Relaxed structures from a DFT study of these cases:
- an O vacancy with added N near the interface of amorphous Al2O3 on amorphous InGa3Zn2O8
- an O vacancy near the interface of amorphous Al2O3 on amorphous InGa3Zn2O8

They can include metastable forms and reference structures, such as a clean host or a free molecule. Learned potentials proposed many of the starting structures, and made any amorphous part.

A periodic cell (Al52Ga30In10NO157Zn20, charge +1), relaxed in r2SCAN:
270
Lattice="11 0 0 0 11 0 0 0 25.3497" pbc="T T T"
Ga 8.291 3.908 0.228
O 7.827 9.359 0.197
O 0.272 9.901 0.272
In 2.478 3.897 0.431
Zn 7.506 0.3 0.643
O 5.528 7.181 0.593
Zn 3.573 0.66 0.719
Ga 5.503 5.239 0.945
Ga 9.565 9.097 0.896
O 8.934 5.48 1.048
Ga 3.452 7.356 0.985
O 3.651 5.468 1.133
O 5.779 3.206 1.176
In 10.984 6.197 1.242
O 1.521 7.73 1.174
O 8.981 2.829 1.558
O 2.986 2.289 1.675
Zn 10.92 2.849 1.71
O 3.317 10.037 1.704
O 0.36 0.976 1.769
Zn 1.451 9.705 1.89
O 8.986 10.554 2.087
O 6.264 0.344 2.164
O 0.778 4.455 2.292
O 9.864 7.803 2.292
Ga 6.041 2.095 2.58
Zn 8.278 6.429 2.651
O 6.013 5.537 2.758
O 3.96 7.784 2.791
O 7.237 8.004 3.01
Ga 10.286 0.339 3.165
Zn 8.712 3.702 3.213
Ga 5.638 7.288 3.422
Ga 3.887 9.807 3.435
In 7.306 10.009 3.433
Ga 2.846 1.99 3.456
O 0.424 9.836 3.602
O 4.667 2.542 3.838
O 0.951 6.721 3.818
O 7.317 2.474 3.856
Zn 4.787 4.582 3.866
Ga 10.727 8.083 3.915
Ga 1.269 4.811 4.036
O 2.929 0.31 4.095
O 10.055 1.881 4.232
O 8.768 5.294 4.179
Zn 2.787 7.117 4.324
O 5.46 9.673 4.386
O 1.756 2.921 4.563
O 3.106 5.197 4.581
O 8.746 10.692 4.835
O 3.004 8.876 5.048
Ga 8.355 1.541 5.106
Zn 1.68 10.348 5.151
O 5.258 7.157 5.253
Ga 5.53 2.452 5.522
O 5.973 4.258 5.54
O 10.075 8.046 5.59
Zn 10.81 2.879 5.827
O 0.534 4.722 5.774
O 6.698 1.101 5.963
Ga 4.65 8.804 6.005
In 7.897 5.04 6.069
O 8.777 2.94 6.367
In 2.482 3.863 6.458
Zn 4.926 5.746 6.497
Zn 10.868 6.41 6.539
In 9.231 9.611 6.648
O 4.115 2.437 6.712
O 0.767 10.377 6.775
O 4.594 10.426 7.001
O 7.211 9.188 7.232
O 9.235 5.868 7.338
Ga 6.375 10.82 7.287
O 1.079 2.511 7.447
O 1.413 7.189 7.419
O 3.568 5.114 7.651
O 6.463 5.785 7.727
O 4.362 8.049 7.829
O 9.021 0.354 7.91
Ga 1.015 8.863 7.884
Zn 1.649 0.647 7.952
In 8.199 2.285 8.293
Ga 4.524 1.955 8.431
O 6.265 1.257 8.545
O 10.235 9 8.476
Zn 2.972 6.712 8.567
Ga 3.986 9.82 8.747
In 6.31 7.783 8.777
O 3.328 0.736 9.015
Zn 9.017 5.349 9.135
O 2.169 9.555 9.119
Ga 0.504 2.83 9.222
Ga 5.778 4.782 9.2
O 9.802 3.42 9.262
O 7.399 3.913 9.513
Ga 9.779 0.007 9.608
O 4.607 3.35 9.631
O 0.407 0.96 9.66
O 5.654 9.736 9.65
O 8.003 7.187 9.869
Ga 9.645 8.004 9.918
O 1.644 4.029 10.014
O 5.279 6.295 10.05
O 10.439 6.392 10.21
Zn 6.567 0.339 10.356
O 8.396 1.144 10.368
O 2.722 6.934 10.484
Zn 2.086 10.958 10.727
Ga 3.207 3.393 10.855
O 9.632 9.608 10.874
In 1.169 5.814 11.119
In 8.704 3.061 11.155
O 2.554 1.85 11.566
Ga 4.266 6.633 11.622
O 3.377 9.79 11.655
Zn 7.74 6.594 11.76
O 5.705 1.089 11.923
O 10.6 3.002 12.001
O 3.6 4.768 12.02
O 8.273 4.755 12.238
Ga 0.937 1.724 12.446
O 5.973 7.221 12.354
N 0.603 10.875 12.446
Zn 4.875 10.444 12.473
Ga 10.139 9.466 12.686
O 8.507 8.12 12.951
O 0.617 8.196 12.986
Ga 2.422 8.942 12.971
O 0.527 5.455 13.094
O 3.402 7.35 13.15
Ga 6.275 1.886 13.434
Al 10.835 3.913 13.523
O 8.139 2.064 13.643
O 6.07 3.696 13.635
Ga 6.761 8.282 13.63
O 1.555 10.596 13.581
Zn 4.202 4.297 13.732
Al 7.824 4.195 13.853
O 6.207 10.071 13.868
O 1.057 2.721 13.989
Al 0.616 6.856 14.159
O 9.577 10.213 14.349
O 9.481 4.086 14.634
O 7.437 5.66 14.825
O 3.119 9.191 14.824
Ga 9.149 0.979 14.854
Al 3.664 7.472 15.011
O 5.414 1.43 15.083
O 4.184 5.698 15.15
O 10.236 7.2 15.183
O 5.774 7.638 15.178
O 1.952 6.642 15.256
O 3.208 3.415 15.397
Al 1.924 10.358 15.397
Al 6.166 10.867 15.46
Al 9.864 8.952 15.601
Al 1.328 2.473 15.745
Al 5.85 5.816 15.708
Al 8.734 6.461 15.777
O 10.415 1.879 15.917
Al 2.461 5.034 15.862
O 7.815 0.297 16.018
O 2.2 0.977 15.959
O 0.752 4.2 16.112
O 8.275 8.236 16.096
O 0.449 9.601 16.125
Al 4.683 2.726 16.158
Al 9.839 3.587 16.413
O 5.788 4.109 16.505
O 5.55 9.75 16.64
Al 6.611 8.245 16.759
O 8.083 2.802 16.963
O 8.954 5.148 16.97
O 3.891 7.641 17.027
O 6.694 6.39 17.229
Al 7.31 4.33 17.399
O 2.706 10.151 17.386
Al 7.907 1.17 17.587
O 4.282 1.9 17.633
O 2.61 5.196 17.609
Al 4.158 9.27 17.606
O 1.513 2.487 17.793
Al 2.616 1.004 17.866
Al 0.947 9.544 17.857
Al 2.762 6.852 18.14
O 10.302 3.44 18.248
Al 1.151 4.286 18.251
O 1.393 7.911 18.304
O 6.494 0.545 18.411
O 10.227 9.067 18.425
O 9.366 0.802 18.505
O 6.866 8.526 18.509
O 0.882 0.177 18.615
Al 10.923 1.78 18.576
O 0.125 5.717 18.587
Al 9.486 5.016 18.993
Al 7.258 6.8 18.967
O 7.514 4.686 19.115
Al 10.728 7.405 19.061
Al 5.099 1.483 19.216
O 8.983 6.796 19.163
O 4.577 9.298 19.378
Al 9.493 10.288 19.454
O 3.353 0.835 19.603
Al 6.4 9.958 19.576
O 3.478 6.74 19.742
O 1.879 4.232 20.04
O 5.97 6.368 20.102
O 5.986 2.769 20.173
O 0.479 1.883 20.284
O 8.001 10.24 20.306
Al 1.012 0.148 20.517
Al 6.16 4.59 20.518
Al 4.874 7.735 20.547
O 5.559 0.323 20.631
O 2.094 9.713 20.591
O 9.844 4.668 20.708
Al 3.782 10.43 20.717
Al 2.964 5.435 20.8
O 0.179 7.427 20.773
O 10.461 10.367 20.878
Al 1.354 3.019 21.23
O 6.251 8.76 21.205
O 4.394 4.527 21.338
Al 6.603 1.632 21.55
Al 1.727 8.139 21.547
Al 0.115 5.76 21.607
O 3.66 8.279 21.801
O 8.284 2.326 21.939
O 1.895 6.252 21.941
Al 7.62 9.613 21.921
O 7.211 4.843 22.012
Al 8.868 4.166 22.094
O 2.731 2.423 22.228
O 1.05 0.408 22.319
O 0.528 3.996 22.411
O 3.895 10.906 22.527
Al 4.17 3.357 22.648
O 9.097 9.051 22.747
Al 10.648 10.207 22.656
O 7.011 0.11 22.764
O 5.644 2.411 22.851
O 9.829 5.932 22.863
O 0.846 8.832 23.047
Al 2.509 0.84 23.083
O 5.042 6.417 23.216
Al 6.593 5.764 23.396
Al 4.234 7.912 23.422
Al 9.296 7.446 23.549
Al 5.375 10.821 23.528
Al 8.713 1.712 23.559
O 10.006 0.535 23.937
O 9.297 3.56 23.89
O 7.594 7.122 23.961
O 5.472 9.115 24.004
Al 0.064 3.987 24.072
O 4.061 3.485 24.41
O 2.94 8.024 24.599
O 2.137 0.573 24.742
Al 5.704 2.577 24.756
O 6.659 4.609 24.79
Al 1.114 8.395 24.782
O 5.142 0.841 24.937
O 7.526 1.939 24.863
O 0.938 5.191 24.985
O 10.313 7.712 24.98
Al 6.62 8.201 25.017
O 0.553 2.621 25.09
Al 0.435 0.764 25.268

A periodic cell (Al52Ga30In10NO157Zn20, charge +2, net moment 1 μB), relaxed in r2SCAN:
270
Lattice="11 0 0 0 11 0 0 0 25.3497" pbc="T T T"
Ga 8.28 3.902 0.218
O 7.823 9.361 0.197
O 0.272 9.9 0.27
In 2.471 3.895 0.429
Zn 7.48 0.294 0.62
O 5.516 7.177 0.576
Zn 3.569 0.668 0.713
Ga 5.5 5.235 0.929
Ga 9.564 9.099 0.892
O 8.933 5.473 1.043
Ga 3.452 7.35 0.973
O 3.649 5.463 1.138
O 5.785 3.207 1.167
In 10.982 6.195 1.235
O 1.523 7.726 1.171
O 8.966 2.829 1.562
O 2.989 2.293 1.675
Zn 10.906 2.853 1.706
O 3.323 10.044 1.7
O 0.369 0.983 1.761
Zn 1.46 9.693 1.877
O 8.996 10.55 2.09
O 6.272 0.345 2.168
O 0.774 4.454 2.294
O 9.869 7.803 2.292
Ga 6.053 2.097 2.567
Zn 8.285 6.439 2.635
O 6.029 5.533 2.738
O 3.971 7.789 2.779
O 7.24 8.012 2.98
Ga 10.306 0.336 3.148
Zn 8.688 3.738 3.191
Ga 5.65 7.281 3.392
Ga 3.91 9.818 3.421
In 7.327 10.009 3.423
Ga 2.858 1.99 3.453
O 0.435 9.831 3.594
O 4.679 2.556 3.824
Zn 4.793 4.593 3.845
O 0.955 6.72 3.826
O 7.316 2.487 3.862
Ga 10.729 8.081 3.914
Ga 1.276 4.815 4.03
O 2.953 0.314 4.103
O 10.082 1.867 4.225
O 8.787 5.314 4.174
Zn 2.794 7.118 4.292
O 5.479 9.684 4.382
O 1.771 2.92 4.569
O 3.118 5.2 4.576
O 8.749 10.69 4.851
O 3.022 8.867 5.04
Ga 8.388 1.55 5.085
Zn 1.69 10.325 5.12
O 5.298 7.152 5.231
Ga 5.579 2.481 5.484
O 6.003 4.286 5.524
O 10.111 8.061 5.607
Zn 10.838 2.884 5.802
O 0.562 4.725 5.782
O 6.736 1.132 5.968
Ga 4.675 8.786 5.965
In 7.931 5.051 6.066
O 8.81 2.948 6.355
In 2.518 3.873 6.439
Zn 4.957 5.753 6.491
Zn 10.898 6.415 6.536
O 4.166 2.449 6.69
In 9.29 9.64 6.661
O 0.807 10.365 6.769
O 4.635 10.405 6.978
Ga 6.407 10.827 7.236
O 9.267 5.87 7.347
O 7.279 9.222 7.293
O 1.109 2.509 7.445
O 1.434 7.186 7.446
O 3.609 5.101 7.655
O 6.498 5.793 7.726
Zn 1.714 0.672 7.845
O 4.412 8.02 7.802
O 9.156 0.384 7.925
Ga 1.06 8.866 7.895
In 8.248 2.264 8.275
Ga 4.6 1.979 8.398
O 6.311 1.222 8.546
O 10.289 9.029 8.516
Zn 2.998 6.693 8.564
Ga 4.048 9.766 8.686
In 6.353 7.779 8.774
O 3.372 0.766 8.937
Zn 9.079 5.315 9.132
O 2.251 9.554 9.102
Ga 0.542 2.804 9.218
Ga 5.827 4.782 9.19
O 9.839 3.378 9.275
O 7.44 3.893 9.493
O 4.662 3.342 9.636
Ga 9.855 10.984 9.637
O 0.502 0.939 9.746
O 5.622 9.694 9.723
O 8.038 7.207 9.88
Ga 9.696 7.991 9.927
O 1.675 4.007 10.02
O 5.317 6.28 10.059
O 10.47 6.369 10.21
Zn 6.594 0.305 10.355
O 8.435 1.092 10.387
Zn 2.32 0.112 10.533
O 2.738 6.923 10.485
Ga 3.253 3.406 10.836
O 9.748 9.58 10.924
In 1.191 5.784 11.131
In 8.704 3.026 11.159
O 2.591 1.851 11.568
Ga 4.275 6.614 11.618
Zn 7.695 6.56 11.722
O 3.22 9.933 11.766
O 5.699 1.071 11.908
O 10.606 3.031 12.002
O 3.596 4.762 12.028
O 8.253 4.741 12.215
Ga 0.963 1.792 12.408
O 5.962 7.196 12.365
Zn 4.837 10.45 12.48
Ga 9.972 9.342 12.769
N 0.412 10.991 12.806
O 8.464 8.095 12.951
O 0.575 8.226 13.034
Ga 2.364 8.905 12.989
O 0.5 5.481 13.103
O 3.404 7.365 13.135
Ga 6.272 1.874 13.422
Al 10.83 3.928 13.544
O 8.136 2.021 13.612
O 6.064 3.685 13.623
Ga 6.719 8.261 13.645
Zn 4.191 4.278 13.746
O 1.391 10.68 13.688
Al 7.803 4.217 13.839
O 6.173 10.052 13.864
O 1.085 2.752 13.971
Al 0.578 6.861 14.195
O 9.508 10.168 14.415
O 9.449 4.077 14.623
O 7.413 5.68 14.809
O 3.065 9.201 14.78
Ga 9.12 0.968 14.864
Al 3.653 7.476 15.012
O 5.393 1.424 15.067
O 4.163 5.699 15.144
O 10.206 7.212 15.223
O 5.733 7.637 15.183
O 1.941 6.655 15.252
O 3.2 3.418 15.401
Al 1.946 10.346 15.51
Al 6.142 10.862 15.458
Al 1.323 2.482 15.734
Al 5.828 5.807 15.71
Al 9.841 8.955 15.706
Al 8.693 6.467 15.799
O 10.408 1.878 15.888
Al 2.441 5.038 15.859
O 7.782 0.297 16.026
O 2.207 0.994 15.967
O 0.73 4.207 16.075
O 8.235 8.233 16.117
Al 4.67 2.717 16.159
O 0.44 9.607 16.159
Al 9.819 3.581 16.406
O 5.778 4.101 16.491
O 5.516 9.749 16.635
Al 6.573 8.242 16.771
O 8.07 2.788 16.96
O 8.926 5.136 16.961
O 3.861 7.652 17.02
O 6.67 6.388 17.224
Al 7.293 4.311 17.402
O 2.691 10.146 17.363
Al 7.884 1.162 17.596
O 4.274 1.902 17.639
O 2.585 5.2 17.604
Al 4.146 9.27 17.629
O 1.496 2.501 17.788
Al 2.606 1.026 17.88
Al 0.929 9.543 17.894
Al 2.745 6.852 18.146
O 10.285 3.439 18.238
Al 1.137 4.289 18.268
O 1.375 7.91 18.317
O 6.474 0.533 18.417
O 10.197 9.064 18.41
O 9.355 0.795 18.498
O 6.831 8.519 18.515
O 0.878 0.185 18.613
Al 10.906 1.783 18.579
O 0.103 5.715 18.578
Al 9.466 5.011 18.993
Al 7.236 6.793 18.967
O 7.499 4.68 19.111
O 8.962 6.793 19.149
Al 10.704 7.396 19.064
Al 5.088 1.476 19.226
O 4.556 9.296 19.386
Al 9.472 10.286 19.457
O 3.34 0.826 19.602
Al 6.381 9.951 19.59
O 3.469 6.737 19.741
O 1.866 4.235 20.039
O 5.955 6.36 20.103
O 5.979 2.762 20.172
O 0.466 1.888 20.283
O 7.985 10.236 20.309
Al 0.998 0.154 20.521
Al 6.146 4.582 20.522
O 5.543 0.318 20.639
Al 4.865 7.725 20.56
O 2.07 9.711 20.577
O 9.832 4.669 20.704
Al 3.763 10.417 20.73
Al 2.954 5.435 20.804
O 0.157 7.427 20.772
O 10.45 10.366 20.871
Al 1.341 3.022 21.232
O 6.24 8.756 21.205
O 4.381 4.519 21.335
Al 1.708 8.14 21.545
Al 6.598 1.627 21.552
Al 0.102 5.761 21.609
O 3.644 8.299 21.795
O 8.277 2.324 21.935
O 1.883 6.26 21.935
Al 7.608 9.608 21.927
O 7.201 4.84 22.007
Al 8.857 4.164 22.093
O 2.719 2.423 22.225
O 1.038 0.408 22.317
O 0.52 4.003 22.409
O 3.88 10.907 22.531
Al 4.159 3.352 22.647
O 9.089 9.051 22.746
Al 10.636 10.206 22.655
O 7.002 0.108 22.764
O 5.633 2.404 22.848
O 9.818 5.93 22.864
O 0.835 8.832 23.043
Al 2.496 0.843 23.083
O 5.037 6.432 23.18
Al 6.582 5.771 23.385
Al 4.226 7.923 23.415
Al 9.288 7.445 23.549
Al 5.366 10.826 23.526
Al 8.713 1.713 23.556
O 10.001 0.533 23.936
O 9.292 3.559 23.885
O 7.584 7.126 23.956
O 5.465 9.12 24.001
Al 0.056 3.993 24.07
O 4.055 3.485 24.408
O 2.933 8.023 24.592
O 2.132 0.578 24.741
Al 5.701 2.579 24.749
O 6.65 4.614 24.777
Al 1.108 8.393 24.777
O 5.147 0.841 24.942
O 7.523 1.944 24.857
O 0.937 5.194 24.982
O 10.307 7.711 24.98
Al 6.613 8.206 25.013
O 0.545 2.625 25.088
Al 0.431 0.767 25.264

A periodic cell (Al52Ga30In10NO157Zn20, charge +4, net moment 1 μB), relaxed in HSE06:
270
Lattice="11 0 0 0 11 0 0 0 25.3497" pbc="T T T"
Ga 8.259 3.923 0.187
O 7.806 9.399 0.2
O 5.46 7.139 0.334
O 0.25 9.914 0.281
In 2.477 3.869 0.38
Zn 7.246 0.283 0.567
Zn 3.557 0.685 0.685
Ga 5.487 5.241 0.906
Ga 3.419 7.31 0.92
Ga 9.537 9.133 0.911
O 8.858 5.515 1.004
O 3.635 5.442 1.067
O 1.505 7.716 1.128
O 5.821 3.237 1.172
In 10.924 6.202 1.191
O 8.961 2.891 1.554
Zn 10.894 2.899 1.64
O 0.339 1.027 1.723
O 2.969 2.313 1.684
O 3.269 10.155 1.799
Zn 1.445 9.648 1.866
O 6.235 0.38 2.232
O 8.975 10.519 2.169
O 0.667 4.508 2.327
O 9.835 7.795 2.277
Ga 6.031 2.139 2.606
Zn 8.229 6.452 2.629
O 5.957 5.576 2.716
O 3.963 7.788 2.683
O 7.175 8.043 2.934
Ga 10.298 0.388 3.094
Zn 8.648 3.746 3.192
Ga 5.601 7.321 3.396
In 7.3 10.02 3.448
Ga 2.8 2.026 3.466
Ga 3.881 9.943 3.489
O 0.377 9.84 3.563
O 4.631 2.589 3.848
O 7.289 2.508 3.897
Zn 4.762 4.634 3.882
O 0.901 6.758 3.863
Ga 10.655 8.094 3.911
Ga 1.2 4.856 4.048
O 2.912 0.397 4.244
O 8.665 5.319 4.194
Zn 2.767 7.134 4.159
O 10.02 1.799 4.282
O 5.446 9.692 4.415
O 1.718 2.965 4.592
O 3.058 5.228 4.589
O 2.995 8.869 4.956
O 8.552 10.689 5.013
Ga 8.301 1.552 5.132
Zn 1.577 10.228 5.06
O 5.232 7.15 5.222
Ga 5.412 2.482 5.551
O 5.894 4.264 5.618
O 10.082 8.138 5.619
Zn 10.793 2.867 5.809
O 0.479 4.749 5.806
Ga 4.593 8.773 5.957
O 6.62 1.216 6.077
In 7.865 5.003 6.082
O 8.759 2.905 6.43
In 2.404 3.982 6.468
Zn 4.881 5.798 6.539
Zn 10.844 6.484 6.577
In 9.147 9.616 6.74
O 3.979 2.354 6.78
O 1.082 10.448 6.852
O 4.502 10.403 6.988
Zn 2.29 0.879 7.258
O 7.151 9.242 7.334
Ga 6.277 10.837 7.252
O 9.195 5.858 7.351
O 1.096 2.468 7.455
O 1.378 7.226 7.541
O 3.531 5.113 7.707
O 6.421 5.818 7.773
O 4.334 8.011 7.783
Ga 1.075 8.953 7.945
O 9.157 0.33 8.134
In 8.172 2.185 8.339
O 10.26 8.911 8.418
Ga 4.59 1.976 8.503
Zn 2.921 6.716 8.646
O 6.25 1.155 8.651
Ga 3.976 9.739 8.711
In 6.255 7.794 8.788
O 3.335 0.746 8.954
Zn 9.018 5.149 9.077
Ga 0.516 2.63 9.212
Ga 5.782 4.796 9.216
O 9.806 3.233 9.335
O 2.252 9.415 9.289
O 7.399 3.885 9.487
O 4.631 3.346 9.701
O 5.512 9.628 9.747
Ga 9.613 7.887 9.769
Ga 9.724 0.015 9.89
O 7.909 7.259 9.903
O 1.622 3.917 9.998
O 5.027 6.271 10.006
O 0.336 0.995 10.237
O 10.268 6.244 10.252
Zn 2.26 0.109 10.494
Zn 6.362 0.226 10.551
O 8.276 1.036 10.599
O 2.39 6.936 10.739
Ga 3.19 3.349 10.866
O 9.781 9.412 10.908
In 0.912 5.501 11.17
In 8.766 2.958 11.255
O 2.525 1.821 11.612
Ga 4.354 6.414 11.728
Zn 7.759 6.428 11.689
Ga 2.256 8.318 12.031
O 2.802 10.019 11.982
O 5.372 0.851 12.098
O 10.664 3.186 12.123
O 3.539 4.7 12.062
O 8.218 4.647 12.24
Ga 0.83 1.745 12.304
O 6.022 6.96 12.4
Ga 9.898 8.915 12.681
O 10.782 0.14 12.902
O 0.577 8.101 12.927
O 8.436 7.873 13
O 3.527 7.436 13.069
Zn 4.369 10.329 13.06
O 0.547 5.44 13.233
Ga 6.115 1.841 13.391
O 7.972 2.127 13.554
O 5.962 3.66 13.63
Ga 6.681 8.182 13.596
Al 0.029 3.87 13.833
Al 7.758 4.076 13.833
Zn 4.131 4.221 13.791
O 6.245 9.963 13.87
O 1.073 2.443 14.007
N 10.23 0.139 14.088
Al 0.654 6.88 14.251
O 9.772 9.899 14.351
O 9.453 3.703 14.686
O 7.509 5.564 14.825
O 3.419 9.371 14.751
Al 3.739 7.561 14.945
Ga 9.122 1.583 15.01
O 5.449 1.365 15.12
O 4.196 5.719 15.125
O 2.057 6.772 15.247
O 5.813 7.575 15.174
O 10.312 7.195 15.334
O 3.234 3.42 15.45
Al 6.319 10.831 15.426
O 0.772 4.258 15.73
Al 5.882 5.761 15.677
Al 2.307 10.266 15.695
Al 1.472 2.46 15.765
Al 8.715 6.491 15.803
O 7.962 0.377 15.937
Al 2.513 5.117 15.864
O 2.35 0.958 15.971
O 8.332 8.256 16.121
Al 10.058 8.867 16.095
O 0.722 9.562 16.122
O 10.594 1.946 16.242
Al 4.736 2.689 16.185
Al 9.992 3.674 16.501
O 5.843 4.081 16.488
O 5.691 9.734 16.614
Al 6.665 8.211 16.751
O 8.17 2.784 16.938
O 9.046 5.156 16.933
O 3.981 7.658 17.071
O 6.805 6.347 17.172
Al 7.391 4.33 17.355
O 2.884 10.135 17.433
Al 7.94 1.153 17.585
O 2.583 5.247 17.613
O 4.352 1.919 17.686
O 1.636 2.596 17.727
Al 4.36 9.26 17.67
Al 2.717 1.068 17.931
Al 1.143 9.546 17.911
O 10.261 9.064 18.134
Al 2.897 6.871 18.238
O 10.418 3.51 18.28
O 6.543 0.53 18.399
Al 10.96 1.779 18.369
Al 1.26 4.295 18.449
O 1.475 7.904 18.367
O 0.983 0.217 18.5
O 9.414 0.771 18.455
O 6.864 8.469 18.499
O 0.195 5.715 18.625
Al 7.308 6.775 18.95
Al 9.535 5.034 19.02
Al 10.8 7.381 19.046
O 7.611 4.67 19.073
O 9.046 6.828 19.097
Al 5.167 1.438 19.256
O 4.652 9.389 19.387
Al 9.522 10.252 19.353
O 3.41 0.829 19.648
Al 6.419 9.892 19.616
O 3.587 6.702 19.854
O 0.531 1.906 20.142
O 1.955 4.221 20.12
O 6.072 6.301 20.104
O 6.045 2.769 20.169
O 8.065 10.158 20.245
Al 1.044 0.19 20.428
Al 6.236 4.549 20.515
O 2.066 9.712 20.477
O 5.68 0.326 20.668
O 9.861 4.714 20.727
Al 3.785 10.319 20.729
O 10.525 10.319 20.745
O 0.189 7.451 20.762
Al 3.015 5.42 20.902
Al 5.034 7.509 20.942
Al 1.326 2.977 21.24
O 6.327 8.75 21.23
O 4.449 4.494 21.411
Al 6.683 1.642 21.519
Al 1.732 8.177 21.518
Al 0.13 5.789 21.627
O 3.654 8.467 21.78
O 8.322 2.356 21.927
Al 7.691 9.633 21.902
O 7.234 4.836 22.022
O 1.911 6.3 21.956
Al 8.901 4.186 22.122
O 1.04 0.443 22.221
O 2.707 2.412 22.233
O 0.523 4 22.398
O 3.908 10.947 22.506
Al 4.189 3.25 22.626
Al 10.671 10.222 22.573
O 5.147 6.72 22.738
O 9.158 9.066 22.707
O 7.149 0.144 22.775
O 5.635 2.263 22.847
O 9.847 5.953 22.874
Al 2.487 0.818 23.042
O 0.872 8.882 23.018
Al 6.562 5.84 23.32
Al 4.235 8.103 23.416
Al 8.689 1.667 23.534
Al 9.301 7.47 23.531
Al 5.428 10.967 23.45
O 10.037 0.543 23.879
O 9.3 3.576 23.894
O 7.581 7.177 23.9
O 5.495 9.244 23.985
Al 0.06 3.985 24.059
O 4.081 3.451 24.379
O 2.935 8.047 24.569
O 2.128 0.545 24.7
O 6.577 4.651 24.705
O 7.529 1.986 24.848
Al 5.727 2.607 24.757
Al 1.085 8.423 24.756
O 5.214 0.841 24.983
O 0.927 5.171 24.994
O 10.299 7.743 24.965
Al 6.62 8.256 24.961
O 0.586 2.62 25.055
Al 0.428 0.765 25.234
